Relaxed structures from a DFT study of the Ti-terminated rock-salt TiN(111) / MnP-type NiSi(010) junction

They can include metastable forms and reference structures, such as a clean host or a free molecule. Learned potentials proposed many of the starting structures, and made any amorphous part.

The stack (N60Ni58Si58Ti75), relaxed in r2SCAN under constraints:
251
Lattice="10.9652 0 0 0.2075 10.5021 0 0 0 36" pbc="T T F"
Ti 2.999 0.673 6.5
Ti 5.937 1.373 6.5
Ti 8.875 2.073 6.5
Ti 0.848 2.773 6.5
Ti 3.786 3.473 6.5
Ti 6.724 4.173 6.5
Ti 9.662 4.874 6.5
Ti 1.634 5.574 6.5
Ti 4.572 6.274 6.5
Ti 7.51 6.974 6.5
Ti 10.448 7.674 6.5
Ti 2.421 8.374 6.5
Ti 5.358 9.074 6.5
Ti 8.296 9.775 6.5
Ti 0.269 10.475 6.5
N 4.689 0.209 7.726
N 7.627 0.909 7.726
N 10.565 1.609 7.726
N 2.538 2.309 7.726
N 5.475 3.01 7.726
N 8.413 3.71 7.726
N 0.386 4.41 7.726
N 3.324 5.11 7.726
N 6.262 5.81 7.726
N 9.2 6.51 7.726
N 1.172 7.21 7.726
N 4.11 7.911 7.726
N 7.048 8.611 7.726
N 9.986 9.311 7.726
N 1.959 10.011 7.726
Ti 9.317 0.445 8.953
Ti 1.289 1.146 8.953
Ti 4.227 1.846 8.953
Ti 7.165 2.546 8.953
Ti 10.103 3.246 8.953
Ti 2.076 3.946 8.953
Ti 5.014 4.646 8.953
Ti 7.951 5.346 8.953
Ti 10.889 6.047 8.953
Ti 2.862 6.747 8.953
Ti 5.8 7.447 8.953
Ti 8.738 8.147 8.953
Ti 0.71 8.847 8.953
Ti 3.648 9.547 8.953
Ti 6.586 10.247 8.953
N 2.979 0.682 10.179
N 5.917 1.382 10.179
N 8.855 2.082 10.179
N 0.827 2.782 10.179
N 3.765 3.482 10.179
N 6.703 4.183 10.179
N 9.641 4.883 10.179
N 1.614 5.583 10.179
N 4.552 6.283 10.179
N 7.489 6.983 10.179
N 10.427 7.683 10.179
N 2.4 8.383 10.179
N 5.338 9.084 10.179
N 8.276 9.784 10.179
N 0.249 10.484 10.179
Ti 4.681 0.216 11.42
Ti 7.61 0.916 11.429
Ti 10.544 1.616 11.425
Ti 2.515 2.313 11.416
Ti 5.446 3.015 11.408
Ti 8.391 3.726 11.422
Ti 0.368 4.422 11.414
Ti 3.3 5.11 11.42
Ti 6.242 5.821 11.414
Ti 9.183 6.523 11.421
Ti 1.154 7.224 11.422
Ti 4.094 7.919 11.417
Ti 7.026 8.619 11.411
Ti 9.968 9.321 11.432
Ti 1.937 10.02 11.424
N 1.258 1.151 12.648
N 4.196 1.848 12.637
N 7.142 2.557 12.644
N 10.07 3.257 12.641
N 2.044 3.954 12.635
N 4.991 4.648 12.634
N 7.932 5.35 12.636
N 10.871 6.061 12.649
N 2.843 6.755 12.639
N 5.78 7.454 12.632
N 8.732 8.166 12.646
N 3.625 9.549 12.638
N 6.568 10.264 12.64
N 9.301 0.468 12.654
N 0.697 8.859 12.657
Ti 7.481 6.987 13.835
Ti 2.947 0.675 13.879
Ti 5.89 1.399 13.889
Ti 8.824 2.09 13.919
Ti 0.798 2.794 13.884
Ti 3.731 3.481 13.873
Ti 6.681 4.197 13.881
Ti 9.617 4.901 13.883
Ti 1.6 5.586 13.889
Ti 4.544 6.288 13.87
Ti 10.444 7.7 13.898
Ti 2.376 8.382 13.913
Ti 5.336 9.097 13.863
Ti 8.246 9.819 13.857
Ti 0.215 10.481 13.905
N 4.659 0.215 15.073
N 7.557 0.954 15.132
N 10.506 1.658 15.122
N 2.451 2.31 15.075
N 5.39 3.022 15.112
N 8.337 3.737 15.122
N 0.356 4.434 15.119
N 3.274 5.102 15.058
N 6.23 5.831 15.115
N 9.183 6.524 15.103
N 1.171 7.232 15.148
N 4.103 7.907 15.1
N 7.021 8.65 15.097
N 9.976 9.358 15.145
N 1.927 10.007 15.15
Ti 8.711 8.174 16.146
Ti 4.086 1.81 16.222
Ti 4.916 4.656 16.246
Ti 5.805 7.461 16.234
Ti 9.239 0.539 16.341
Ti 1.19 1.149 16.263
Ti 7.041 2.63 16.307
Ti 10.011 3.331 16.264
Ti 2.043 3.94 16.297
Ti 7.921 5.393 16.292
Ti 10.891 6.081 16.253
Ti 2.891 6.705 16.253
Ti 3.684 9.524 16.256
Ti 6.543 10.287 16.286
Ti 0.763 8.828 16.445
Si 6.37 4.444 18.306
Ni 4.944 6.614 18.317
Si 7.553 7.047 18.344
Ni 9.917 7.636 18.314
Si 8.436 9.58 18.255
Ni 2.588 10.472 18.324
Si 4.642 0.394 18.397
Ni 10.669 2.092 18.363
Si 2.243 2.299 18.385
Si 8.48 2.7 18.394
Ni 4.628 2.868 18.367
Si 3.28 4.967 18.406
Si 9.803 5.298 18.404
Si 2.992 8.11 18.372
Si 10.835 10.43 18.399
Ni 0.836 4.132 18.549
Ni 6.856 1.072 18.65
Ni 1.336 6.486 18.562
Ni 6.177 8.994 18.621
Ni 1.007 8.827 19.255
Ni 3.353 1.416 20.247
Ni 9.552 3.886 20.221
Ni 4.144 9.262 20.214
Ni 8.904 1.342 20.287
Ni 8.831 6.468 20.303
Ni 3.389 6.604 20.301
Si 5.603 7.485 20.329
Ni 9.666 9.253 20.288
Si 5.52 2.242 20.369
Si 7.38 4.774 20.374
Si 1.822 4.901 20.431
Si 10.961 7.278 20.406
Si 7.505 10.115 20.404
Si 0.139 2.251 20.497
Ni 4.021 4.033 20.472
Si 2.094 10.221 20.576
Si 4.552 0.357 21.933
Si 8.312 2.928 21.947
Si 2.941 8.211 21.949
Si 8.395 8.187 21.91
Si 10.063 0.314 21.958
Ni 6.77 1.236 21.997
Si 2.776 2.966 21.984
Ni 6.133 3.827 22.026
Si 4.687 5.613 21.96
Si 10.103 5.552 21.985
Ni 1.372 6.493 22.044
Ni 6.856 6.483 21.959
Ni 0.738 9.049 21.989
Ni 6.215 9.11 21.968
Ni 1.3 1.265 22.108
Ni 0.603 3.867 22.08
Ni 8.801 1.297 23.636
Ni 4.069 3.949 23.633
Ni 3.445 6.575 23.646
Ni 8.891 6.567 23.649
Si 5.628 7.461 23.638
Ni 9.634 9.188 23.625
Si 7.489 10.08 23.641
Ni 3.329 1.304 23.665
Si 5.498 2.189 23.655
Si 10.945 2.209 23.702
Ni 9.528 3.955 23.669
Si 7.392 4.84 23.651
Si 1.931 4.854 23.68
Si 11.072 7.458 23.666
Ni 4.181 9.197 23.651
Si 2.031 10.055 23.651
Si 4.571 0.335 25.305
Si 10.054 0.335 25.305
Ni 1.275 1.236 25.305
Ni 6.758 1.236 25.305
Si 2.789 2.952 25.305
Si 8.272 2.952 25.305
Ni 0.635 3.853 25.305
Ni 6.117 3.853 25.305
Si 4.675 5.586 25.305
Si 10.158 5.586 25.305
Ni 1.379 6.487 25.305
Ni 6.861 6.487 25.305
Si 2.893 8.203 25.305
Si 8.375 8.203 25.305
Ni 0.739 9.104 25.305
Ni 6.221 9.104 25.305
Ni 3.32 1.302 26.962
Ni 8.802 1.302 26.962
Si 5.506 2.203 26.962
Si 10.989 2.203 26.962
Ni 4.064 3.936 26.962
Ni 9.546 3.936 26.962
Si 1.91 4.838 26.962
Si 7.392 4.838 26.962
Ni 3.424 6.553 26.962
Ni 8.906 6.553 26.962
Si 5.61 7.454 26.962
Si 11.092 7.454 26.962
Ni 4.168 9.187 26.962
Ni 9.65 9.187 26.962
Si 2.013 10.089 26.962
Si 7.496 10.089 26.962
Si 4.571 0.335 28.618
Si 10.054 0.335 28.618
Ni 1.275 1.236 28.618
Ni 6.758 1.236 28.618
Si 2.789 2.952 28.618
Si 8.272 2.952 28.618
Ni 0.635 3.853 28.618
Ni 6.117 3.853 28.618
Si 4.675 5.586 28.618
Si 10.158 5.586 28.618
Ni 1.379 6.487 28.618
Ni 6.861 6.487 28.618
Si 2.893 8.203 28.618
Si 8.375 8.203 28.618
Ni 0.739 9.104 28.618
Ni 6.221 9.104 28.618

The stack (N60Ni58Si58Ti75), relaxed in r2SCAN under constraints:
251
Lattice="10.9652 0 0 0.2075 10.5021 0 0 0 36" pbc="T T F"
Ti 2.999 0.673 6.5
Ti 5.937 1.373 6.5
Ti 8.875 2.073 6.5
Ti 0.848 2.773 6.5
Ti 3.786 3.473 6.5
Ti 6.724 4.173 6.5
Ti 9.662 4.874 6.5
Ti 1.634 5.574 6.5
Ti 4.572 6.274 6.5
Ti 7.51 6.974 6.5
Ti 10.448 7.674 6.5
Ti 2.421 8.374 6.5
Ti 5.358 9.074 6.5
Ti 8.296 9.775 6.5
Ti 0.269 10.475 6.5
N 4.689 0.209 7.726
N 7.627 0.909 7.726
N 10.565 1.609 7.726
N 2.538 2.309 7.726
N 5.475 3.01 7.726
N 8.413 3.71 7.726
N 0.386 4.41 7.726
N 3.324 5.11 7.726
N 6.262 5.81 7.726
N 9.2 6.51 7.726
N 1.172 7.21 7.726
N 4.11 7.911 7.726
N 7.048 8.611 7.726
N 9.986 9.311 7.726
N 1.959 10.011 7.726
Ti 9.317 0.445 8.953
Ti 1.289 1.146 8.953
Ti 4.227 1.846 8.953
Ti 7.165 2.546 8.953
Ti 10.103 3.246 8.953
Ti 2.076 3.946 8.953
Ti 5.014 4.646 8.953
Ti 7.951 5.346 8.953
Ti 10.889 6.047 8.953
Ti 2.862 6.747 8.953
Ti 5.8 7.447 8.953
Ti 8.738 8.147 8.953
Ti 0.71 8.847 8.953
Ti 3.648 9.547 8.953
Ti 6.586 10.247 8.953
N 2.979 0.682 10.179
N 5.917 1.382 10.179
N 8.855 2.082 10.179
N 0.827 2.782 10.179
N 3.765 3.482 10.179
N 6.703 4.183 10.179
N 9.641 4.883 10.179
N 1.614 5.583 10.179
N 4.552 6.283 10.179
N 7.489 6.983 10.179
N 10.427 7.683 10.179
N 2.4 8.383 10.179
N 5.338 9.084 10.179
N 8.276 9.784 10.179
N 0.249 10.484 10.179
Ti 4.677 0.221 11.425
Ti 7.606 0.921 11.414
Ti 10.552 1.605 11.421
Ti 2.519 2.323 11.424
Ti 5.446 3.021 11.414
Ti 8.397 3.728 11.421
Ti 0.377 4.413 11.422
Ti 3.304 5.121 11.422
Ti 6.231 5.817 11.419
Ti 9.174 6.529 11.415
Ti 1.156 7.225 11.423
Ti 4.093 7.914 11.426
Ti 7.022 8.622 11.417
Ti 9.975 9.313 11.419
Ti 1.939 10.015 11.424
N 9.299 0.464 12.639
N 1.274 1.154 12.647
N 7.14 2.554 12.632
N 10.088 3.26 12.638
N 4.978 4.659 12.643
N 7.933 5.354 12.633
N 10.872 6.053 12.638
N 5.773 7.467 12.644
N 8.718 8.156 12.637
N 0.697 8.853 12.643
N 6.559 10.259 12.643
N 4.202 1.849 12.651
N 2.049 3.955 12.651
N 2.836 6.752 12.651
N 3.634 9.557 12.654
Ti 6.666 4.198 13.848
Ti 7.46 6.981 13.84
Ti 8.253 9.795 13.837
Ti 2.956 0.691 13.903
Ti 5.896 1.387 13.887
Ti 8.852 2.111 13.883
Ti 0.794 2.788 13.898
Ti 3.732 3.484 13.877
Ti 9.626 4.894 13.898
Ti 1.603 5.579 13.915
Ti 4.532 6.305 13.883
Ti 10.421 7.697 13.883
Ti 2.377 8.393 13.903
Ti 5.325 9.097 13.912
Ti 0.235 10.474 13.873
N 4.657 0.239 15.134
N 7.608 0.941 15.079
N 10.513 1.634 15.118
N 2.495 2.298 15.13
N 5.418 3.041 15.106
N 8.391 3.741 15.066
N 0.354 4.43 15.141
N 3.234 5.134 15.138
N 6.211 5.824 15.099
N 9.164 6.528 15.098
N 1.144 7.228 15.115
N 4.063 7.946 15.126
N 7.016 8.643 15.098
N 9.942 9.317 15.111
N 1.933 9.996 15.112
Ti 9.287 0.454 16.205
Ti 1.222 1.086 16.237
Ti 7.141 2.631 16.191
Ti 4.887 4.686 16.238
Ti 7.885 5.354 16.217
Ti 8.668 8.157 16.206
Ti 4.236 1.872 16.333
Ti 2.035 3.867 16.341
Ti 10.866 6.086 16.256
Ti 2.824 6.805 16.306
Ti 5.752 7.46 16.263
Ti 0.661 8.852 16.318
Ti 3.651 9.585 16.311
Ti 6.597 10.336 16.32
Ti 10.078 3.295 16.351
Ni 8.333 1.578 18.226
Ni 2.591 1.521 18.305
Si 6.054 1.67 18.349
Si 8.268 3.836 18.339
Si 7.61 6.911 18.31
Si 6.05 8.872 18.293
Si 8.397 9.828 18.341
Si 0.494 2.309 18.407
Si 3.696 3.525 18.42
Ni 5.984 3.932 18.381
Ni 0.68 4.581 18.383
Ni 9.507 5.618 18.35
Si 5.112 6.133 18.406
Si 2.152 9.749 18.419
Ni 10.441 0.227 18.533
Ni 2.844 5.609 18.455
Si 0.894 7.048 18.506
Ni 3.911 8.105 18.624
Ni 9.752 8.077 18.59
Ni 4.515 0.128 18.684
Ni 6.739 0.338 20.168
Ni 7.414 2.928 20.246
Ni 1.983 3.153 20.205
Ni 6.76 5.72 20.204
Ni 7.524 8.34 20.168
Ni 1.218 0.422 20.306
Si 9.027 1.257 20.307
Si 10.656 4.164 20.314
Ni 2.036 8.278 20.323
Si 10.89 9.154 20.259
Si 3.358 1.279 20.407
Si 9.032 6.549 20.379
Si 3.569 6.582 20.423
Si 5.333 3.919 20.512
Ni 1.373 5.74 20.48
Si 5.264 9.173 20.462
Si 6.207 1.971 21.928
Si 0.706 2.094 21.879
Ni 9.495 2.958 21.884
Si 8.004 4.669 21.875
Si 6.293 7.292 21.901
Ni 9.578 8.206 21.949
Si 8.154 9.948 21.903
Ni 4.647 0.32 22.015
Ni 10.163 0.319 21.976
Ni 4.006 2.891 22.004
Si 2.602 4.647 21.974
Ni 4.785 5.572 22.042
Si 0.775 7.336 21.992
Si 2.624 9.928 21.958
Ni 10.225 5.613 22.076
Ni 4.084 8.192 22.075
Ni 1.2 0.415 23.63
Ni 6.717 0.404 23.613
Si 8.898 1.309 23.611
Ni 1.946 3.03 23.624
Ni 7.452 3.038 23.61
Si 5.312 3.911 23.645
Si 10.758 3.905 23.609
Ni 1.323 5.637 23.621
Ni 6.81 5.653 23.622
Ni 7.536 8.302 23.603
Si 10.862 9.182 23.628
Si 3.369 1.284 23.654
Si 3.479 6.537 23.662
Si 8.95 6.567 23.662
Ni 2.048 8.298 23.653
Si 5.415 9.191 23.661
Ni 4.651 0.33 25.282
Ni 10.133 0.33 25.282
Si 0.682 2.045 25.282
Si 6.165 2.045 25.282
Ni 4.01 2.947 25.282
Ni 9.493 2.947 25.282
Si 2.568 4.68 25.282
Si 8.051 4.68 25.282
Ni 4.754 5.581 25.282
Ni 10.237 5.581 25.282
Si 0.786 7.296 25.282
Si 6.268 7.296 25.282
Ni 4.114 8.198 25.282
Ni 9.597 8.198 25.282
Si 2.672 9.931 25.282
Si 8.154 9.931 25.282
Ni 1.213 0.396 26.939
Ni 6.695 0.396 26.939
Si 3.399 1.297 26.939
Si 8.882 1.297 26.939
Ni 1.957 3.03 26.939
Ni 7.439 3.03 26.939
Si 5.285 3.932 26.939
Si 10.768 3.932 26.939
Ni 1.317 5.647 26.939
Ni 6.799 5.647 26.939
Si 3.503 6.548 26.939
Si 8.985 6.548 26.939
Ni 2.061 8.281 26.939
Ni 7.543 8.281 26.939
Si 5.389 9.183 26.939
Si 10.872 9.183 26.939
Ni 4.651 0.33 28.595
Ni 10.133 0.33 28.595
Si 0.682 2.045 28.595
Si 6.165 2.045 28.595
Ni 4.01 2.947 28.595
Ni 9.493 2.947 28.595
Si 2.568 4.68 28.595
Si 8.051 4.68 28.595
Ni 4.754 5.581 28.595
Ni 10.237 5.581 28.595
Si 0.786 7.296 28.595
Si 6.268 7.296 28.595
Ni 4.114 8.198 28.595
Ni 9.597 8.198 28.595
Si 2.672 9.931 28.595
Si 8.154 9.931 28.595

The stack (N60Ni58Si58Ti75), relaxed in r2SCAN under constraints:
251
Lattice="10.9652 0 0 0.2075 10.5021 0 0 0 36" pbc="T T F"
Ti 2.999 0.673 6.5
Ti 5.937 1.373 6.5
Ti 8.875 2.073 6.5
Ti 0.848 2.773 6.5
Ti 3.786 3.473 6.5
Ti 6.724 4.173 6.5
Ti 9.662 4.874 6.5
Ti 1.634 5.574 6.5
Ti 4.572 6.274 6.5
Ti 7.51 6.974 6.5
Ti 10.448 7.674 6.5
Ti 2.421 8.374 6.5
Ti 5.358 9.074 6.5
Ti 8.296 9.775 6.5
Ti 0.269 10.475 6.5
N 4.689 0.209 7.726
N 7.627 0.909 7.726
N 10.565 1.609 7.726
N 2.538 2.309 7.726
N 5.475 3.01 7.726
N 8.413 3.71 7.726
N 0.386 4.41 7.726
N 3.324 5.11 7.726
N 6.262 5.81 7.726
N 9.2 6.51 7.726
N 1.172 7.21 7.726
N 4.11 7.911 7.726
N 7.048 8.611 7.726
N 9.986 9.311 7.726
N 1.959 10.011 7.726
Ti 9.317 0.445 8.953
Ti 1.289 1.146 8.953
Ti 4.227 1.846 8.953
Ti 7.165 2.546 8.953
Ti 10.103 3.246 8.953
Ti 2.076 3.946 8.953
Ti 5.014 4.646 8.953
Ti 7.951 5.346 8.953
Ti 10.889 6.047 8.953
Ti 2.862 6.747 8.953
Ti 5.8 7.447 8.953
Ti 8.738 8.147 8.953
Ti 0.71 8.847 8.953
Ti 3.648 9.547 8.953
Ti 6.586 10.247 8.953
N 2.979 0.682 10.179
N 5.917 1.382 10.179
N 8.855 2.082 10.179
N 0.827 2.782 10.179
N 3.765 3.482 10.179
N 6.703 4.183 10.179
N 9.641 4.883 10.179
N 1.614 5.583 10.179
N 4.552 6.283 10.179
N 7.489 6.983 10.179
N 10.427 7.683 10.179
N 2.4 8.383 10.179
N 5.338 9.084 10.179
N 8.276 9.784 10.179
N 0.249 10.484 10.179
Ti 4.67 0.225 11.42
Ti 7.609 0.917 11.425
Ti 10.549 1.622 11.422
Ti 2.522 2.315 11.418
Ti 5.448 3.02 11.417
Ti 8.388 3.72 11.423
Ti 0.37 4.42 11.418
Ti 3.308 5.11 11.425
Ti 6.247 5.817 11.424
Ti 9.171 6.518 11.416
Ti 1.151 7.217 11.413
Ti 4.1 7.921 11.42
Ti 7.021 8.618 11.411
Ti 9.966 9.322 11.416
Ti 1.937 10.023 11.414
N 9.291 0.469 12.639
N 1.266 1.16 12.639
N 4.204 1.857 12.647
N 10.074 3.256 12.645
N 2.052 3.955 12.644
N 7.931 5.349 12.643
N 10.873 6.051 12.638
N 2.846 6.749 12.638
N 5.776 7.459 12.64
N 8.717 8.163 12.635
N 0.696 8.857 12.634
N 3.632 9.553 12.636
N 6.563 10.264 12.646
N 7.141 2.557 12.651
N 4.992 4.652 12.652
Ti 2.956 0.678 13.876
Ti 5.894 1.401 13.9
Ti 8.832 2.087 13.917
Ti 0.805 2.804 13.892
Ti 3.733 3.482 13.894
Ti 6.68 4.201 13.89
Ti 9.613 4.896 13.878
Ti 1.607 5.584 13.911
Ti 4.542 6.291 13.888
Ti 7.463 6.983 13.851
Ti 10.424 7.688 13.853
Ti 2.392 8.382 13.882
Ti 5.333 9.096 13.888
Ti 8.255 9.815 13.87
Ti 0.21 10.493 13.863
N 4.649 0.213 15.095
N 7.578 0.933 15.138
N 10.512 1.652 15.109
N 2.464 2.332 15.1
N 5.409 3.015 15.131
N 8.367 3.734 15.137
N 0.353 4.434 15.136
N 3.288 5.125 15.103
N 6.216 5.842 15.133
N 9.16 6.512 15.096
N 1.162 7.213 15.101
N 4.085 7.917 15.09
N 7.01 8.652 15.117
N 9.969 9.359 15.094
N 1.917 10.017 15.104
Ti 8.718 8.178 16.124
Ti 1.204 1.159 16.214
Ti 4.094 1.811 16.248
Ti 10.87 6.08 16.234
Ti 0.701 8.819 16.219
Ti 9.271 0.501 16.328
Ti 7.105 2.601 16.29
Ti 10.043 3.292 16.282
Ti 2.047 3.988 16.35
Ti 4.965 4.651 16.268
Ti 7.887 5.393 16.32
Ti 2.853 6.759 16.289
Ti 5.774 7.488 16.275
Ti 3.632 9.54 16.28
Ti 6.535 10.297 16.301
Ni 2.234 0.197 18.309
Ni 10.774 1.641 18.332
Si 6.455 4.035 18.344
Si 7.762 7.143 18.31
Ni 10.126 7.786 18.305
Si 4.051 7.937 18.347
Si 8.386 9.579 18.275
Si 2.142 2.421 18.423
Si 8.683 2.619 18.384
Ni 4.456 2.924 18.396
Si 3.472 5.102 18.427
Si 9.73 5.385 18.407
Ni 1.301 6.109 18.437
Si 11.069 9.963 18.407
Si 4.568 0.43 18.455
Ni 5.639 6.255 18.47
Ni 1.85 8.369 18.539
Ni 6.766 1.267 18.682
Ni 0.459 3.882 18.727
Ni 6.116 9.051 18.699
Ni 3.335 6.654 20.23
Si 0.276 7.528 20.248
Ni 4.03 9.335 20.229
Ni 3.276 1.42 20.271
Ni 9.441 4.036 20.323
Si 7.307 4.953 20.345
Ni 8.909 6.604 20.278
Ni 9.653 9.326 20.278
Ni 8.804 1.457 20.357
Si 5.427 2.335 20.395
Si 1.75 4.872 20.361
Si 5.519 7.56 20.395
Si 1.902 10.155 20.423
Si 7.467 10.197 20.393
Si 10.973 2.351 20.464
Ni 3.941 4.09 20.528
Si 4.484 0.42 21.939
Si 2.871 8.271 21.945
Si 8.373 8.271 21.907
Si 10.006 0.382 21.952
Ni 1.227 1.281 22.044
Ni 6.699 1.316 21.987
Si 2.673 2.995 21.984
Si 8.207 3.05 21.968
Ni 6.06 3.936 22.033
Si 4.604 5.702 21.967
Si 10.11 5.706 21.965
Ni 1.336 6.563 22.009
Ni 6.813 6.578 21.978
Ni 0.68 9.142 22.027
Ni 6.171 9.188 21.967
Ni 0.532 3.947 22.074
Ni 8.745 1.38 23.618
Si 5.435 2.271 23.647
Ni 3.991 4.019 23.615
Si 7.345 4.928 23.649
Ni 8.851 6.652 23.644
Si 5.565 7.546 23.644
Ni 4.119 9.276 23.635
Ni 9.586 9.269 23.643
Si 7.443 10.157 23.635
Ni 3.262 1.377 23.658
Si 10.907 2.277 23.665
Ni 9.475 4.033 23.654
Si 1.864 4.932 23.667
Ni 3.381 6.652 23.652
Si 11.024 7.525 23.655
Si 1.975 10.145 23.66
Si 4.514 0.414 25.298
Si 9.997 0.414 25.298
Ni 1.218 1.316 25.298
Ni 6.7 1.316 25.298
Si 2.732 3.031 25.298
Si 8.214 3.031 25.298
Ni 0.578 3.932 25.298
Ni 6.06 3.932 25.298
Si 4.618 5.665 25.298
Si 10.1 5.665 25.298
Ni 1.321 6.567 25.298
Ni 6.804 6.567 25.298
Si 2.835 8.282 25.298
Si 8.318 8.282 25.298
Ni 0.681 9.183 25.298
Ni 6.164 9.183 25.298
Ni 3.263 1.381 26.954
Ni 8.745 1.381 26.954
Si 5.449 2.283 26.954
Si 10.931 2.283 26.954
Ni 4.007 4.016 26.954
Ni 9.489 4.016 26.954
Si 1.852 4.917 26.954
Si 7.335 4.917 26.954
Ni 3.366 6.632 26.954
Ni 8.849 6.632 26.954
Si 5.553 7.534 26.954
Si 11.035 7.534 26.954
Ni 4.11 9.267 26.954
Ni 9.593 9.267 26.954
Si 1.956 10.168 26.954
Si 7.439 10.168 26.954
Si 4.514 0.414 28.611
Si 9.997 0.414 28.611
Ni 1.218 1.316 28.611
Ni 6.7 1.316 28.611
Si 2.732 3.031 28.611
Si 8.214 3.031 28.611
Ni 0.578 3.932 28.611
Ni 6.06 3.932 28.611
Si 4.618 5.665 28.611
Si 10.1 5.665 28.611
Ni 1.321 6.567 28.611
Ni 6.804 6.567 28.611
Si 2.835 8.282 28.611
Si 8.318 8.282 28.611
Ni 0.681 9.183 28.611
Ni 6.164 9.183 28.611
